Relaxed point defects in NbCuRb2Te4 (C2)

Each is one defect in a periodic cell, named by the atoms that it adds and removes. Nearby atoms may have rearranged, and its site needn't be the most stable one. Unless it was free, the lattice is the bulk crystal's, which may come from another functional.

One Cu vacancy (Cu7Nb8Rb16Te32), relaxed in r2SCAN+rVV10:
63
Lattice="0 13.0038 0 7.2319 -6.5019 11.1222 1.4021 26.0075 -22.3368" pbc="T T T"
Te 2.153 27.521 -20.447
Te 2.264 34.029 -18.731
Rb 2.952 27.79 -16.842
Nb 3.037 32.515 -16.74
Te 5.028 24.485 -15.99
Te 1.053 30.996 -15.937
Te 3.824 20.983 -14.722
Cu 1.867 19.451 -13.952
Rb 1.865 24.208 -13.97
Cu 5.835 25.953 -14.004
Rb 5.837 30.71 -13.986
Te 3.878 27.485 -13.234
Te 2.674 17.984 -11.966
Te 6.649 24.494 -12.019
Nb 4.665 26.013 -11.216
Rb 8.624 27.867 -11.208
Rb 0.709 14.817 -11.141
Rb 4.751 21.288 -11.114
Te 6.731 18.018 -10.442
Te 2.693 24.495 -10.383
Te 1.482 21.011 -9.163
Te 5.438 27.527 -9.225
Cu 3.508 12.976 -8.417
Rb 3.61 17.791 -8.382
Rb 7.467 24.217 -8.417
Te 1.575 14.529 -7.616
Te 5.549 21.02 -7.509
Te 4.345 11.521 -6.44
Te 8.203 18.018 -6.391
Rb 2.353 8.316 -5.591
Nb 2.354 13.017 -5.626
Rb 6.31 14.863 -5.625
Nb 6.276 19.516 -5.535
Te 0.383 11.485 -4.814
Te 4.266 18.006 -4.742
Te 3.121 14.51 -3.62
Te 7.088 20.997 -3.515
Rb 1.145 4.724 -2.783
Rb 5.155 11.226 -2.835
Cu 1.18 12.963 -2.843
Cu 5.12 19.465 -2.776
Te 3.179 8.008 -1.999
Te 7.151 14.493 -2.047
Te 2.034 11.504 -0.877
Te 5.918 17.987 -0.805
Nb 0.024 13.014 -0.084
Nb 3.947 6.515 0.007
Nb 7.93 13.005 -0.036
Rb 3.947 14.818 -0.028
Te 1.956 5.019 0.822
Te 5.942 11.5 0.78
Te 4.725 8.027 1.997
Rb 6.766 4.734 2.752
Cu 2.793 6.474 2.798
Rb 2.69 11.289 2.763
Cu 6.766 12.972 2.752
Te 4.818 1.506 3.544
Te 7.59 11.5 4.724
Te 3.607 4.989 4.764
Nb 5.602 0.001 5.54
Rb 5.591 8.315 5.522
Te 6.381 1.489 7.55
Te 6.444 7.993 9.018
